Relaxed surfaces of Nb2Mn4Si5 (Ibam)

Miller indices refer to the conventional cell with roughly a = 15.6 Å, b = 7.5 Å, c = 5.0 Å. A slab's termination, or an adsorbate's site, needn't be the most stable one. Unless it was free, the lattice is the bulk crystal's, which may come from another functional.

A (011) slab with H added as an adsorbate (1 H, 16 Mn, 8 Nb and 20 Si atoms, net moment 0.2 μB), relaxed in RPBE with the first 23 atoms held:
45
Lattice="8.9845 0 0 -4.4923 7.8256 0 0 0 22.4428" pbc="T T F"
Si 3.364 0.917 6.272
Nb -0.731 2.142 6.539
Si 4.402 4.486 6.728
Mn -2.051 4.654 6.739
Si 2.343 7.799 6.672
Mn 2.501 2.995 6.908
Si 0.447 4.476 6.931
Mn 0.07 6.896 6.989
Mn 4.524 6.828 7.142
Nb 5.44 2.179 7.398
Si 1.222 1.029 7.578
Si -2.192 6.777 7.949
Nb 2.431 5.613 8.257
Si -1.507 3.317 8.786
Si 5.547 0.02 8.937
Mn 7.816 0.955 8.897
Mn 1.027 3.041 8.938
Mn 5.567 4.872 8.938
Mn 3.198 0.923 8.987
Si 3.564 3.316 9.13
Nb -0.409 5.611 9.49
Si 4.3 6.785 9.711
Si 0.888 1.04 10.234
Nb 5.6 2.211 10.444
Si 1.62 4.514 10.825
Mn -0.385 2.953 11.007
Mn 4.156 4.789 11.001
Mn -2.624 6.871 11.047
Mn 1.968 6.911 10.963
Si -0.354 7.797 11.012
Si -2.29 4.507 11.135
Nb 2.775 2.211 11.659
Si 7.376 1.054 12.001
Si 3.933 6.797 12.359
Nb -0.26 5.627 12.588
Mn 0.652 0.974 12.808
Mn 5.125 0.938 12.966
Si 4.761 3.352 12.987
Mn 2.699 4.829 13.056
Si 2.849 0.053 13.247
Mn -1.719 3.171 13.196
Si 0.834 3.31 13.168
Nb -3.049 5.702 13.389
Si 1.8 6.896 13.688
H -1.44 4.779 14.088

A (011) slab (16 Mn, 8 Nb and 20 Si atoms), relaxed in RPBE with the first 23 atoms held:
44
Lattice="8.9845 0 0 -4.4923 7.8256 0 0 0 22.4428" pbc="T T F"
Si 3.364 0.917 6.272
Nb -0.731 2.142 6.539
Si 4.402 4.486 6.728
Mn -2.051 4.654 6.739
Si 2.343 7.799 6.672
Mn 2.501 2.995 6.908
Si 0.447 4.476 6.931
Mn 0.07 6.896 6.989
Mn 4.524 6.828 7.142
Nb 5.44 2.179 7.398
Si 1.222 1.029 7.578
Si -2.192 6.777 7.949
Nb 2.431 5.613 8.257
Si -1.507 3.317 8.786
Si 5.547 0.02 8.937
Mn 7.816 0.955 8.897
Mn 1.027 3.041 8.938
Mn 5.567 4.872 8.938
Mn 3.198 0.923 8.987
Si 3.564 3.316 9.13
Nb -0.409 5.611 9.49
Si 4.3 6.785 9.711
Si 0.888 1.04 10.234
Nb 5.596 2.214 10.454
Si 1.623 4.509 10.815
Mn -0.379 2.953 11.006
Mn 4.163 4.784 11.006
Mn -2.629 6.871 11.05
Mn 1.988 6.904 10.956
Si -0.36 7.805 11.006
Si -2.289 4.508 11.157
Nb 2.758 2.212 11.687
Si 7.381 1.049 11.992
Si 3.965 6.796 12.365
Nb -0.252 5.646 12.546
Mn 0.665 0.998 12.802
Mn 5.118 0.928 12.954
Si 4.743 3.349 13.01
Mn 2.688 4.831 13.037
Mn -1.743 3.17 13.206
Si 0.786 3.339 13.218
Si 2.846 0.027 13.274
Nb -3.065 5.685 13.405
Si 1.825 6.908 13.673

A (011) slab with N added as an adsorbate (16 Mn, 1 N, 8 Nb and 20 Si atoms), relaxed in RPBE with the first 23 atoms held:
45
Lattice="8.9845 0 0 -4.4923 7.8256 0 0 0 22.4428" pbc="T T F"
Si 3.364 0.917 6.272
Nb -0.731 2.142 6.539
Si 4.402 4.486 6.728
Mn -2.051 4.654 6.739
Si 2.343 7.799 6.672
Mn 2.501 2.995 6.908
Si 0.447 4.476 6.931
Mn 0.07 6.896 6.989
Mn 4.524 6.828 7.142
Nb 5.44 2.179 7.398
Si 1.222 1.029 7.578
Si -2.192 6.777 7.949
Nb 2.431 5.613 8.257
Si -1.507 3.317 8.786
Si 5.547 0.02 8.937
Mn 7.816 0.955 8.897
Mn 1.027 3.041 8.938
Mn 5.567 4.872 8.938
Mn 3.198 0.923 8.987
Si 3.564 3.316 9.13
Nb -0.409 5.611 9.49
Si 4.3 6.785 9.711
Si 0.888 1.04 10.234
Nb 5.609 2.205 10.458
Si 1.626 4.523 10.822
Mn -0.381 2.969 11.022
Mn 4.174 4.782 11.008
Mn -2.621 6.876 11.046
Mn 1.982 6.917 10.952
Si -0.352 7.779 11.018
Si -2.304 4.518 11.15
Nb 2.782 2.198 11.626
Si 7.361 1.058 12.027
Si 3.969 6.801 12.309
Nb -0.267 5.613 12.669
Mn 0.631 0.988 12.83
Mn 5.105 0.923 12.96
Si 4.728 3.328 12.98
Mn 2.72 4.846 13.04
Si 2.824 0.083 13.228
Si 0.907 3.288 13.16
Mn -1.755 3.196 13.258
Nb -3.063 5.637 13.545
Si 1.832 6.906 13.67
N -1.424 4.838 14.187
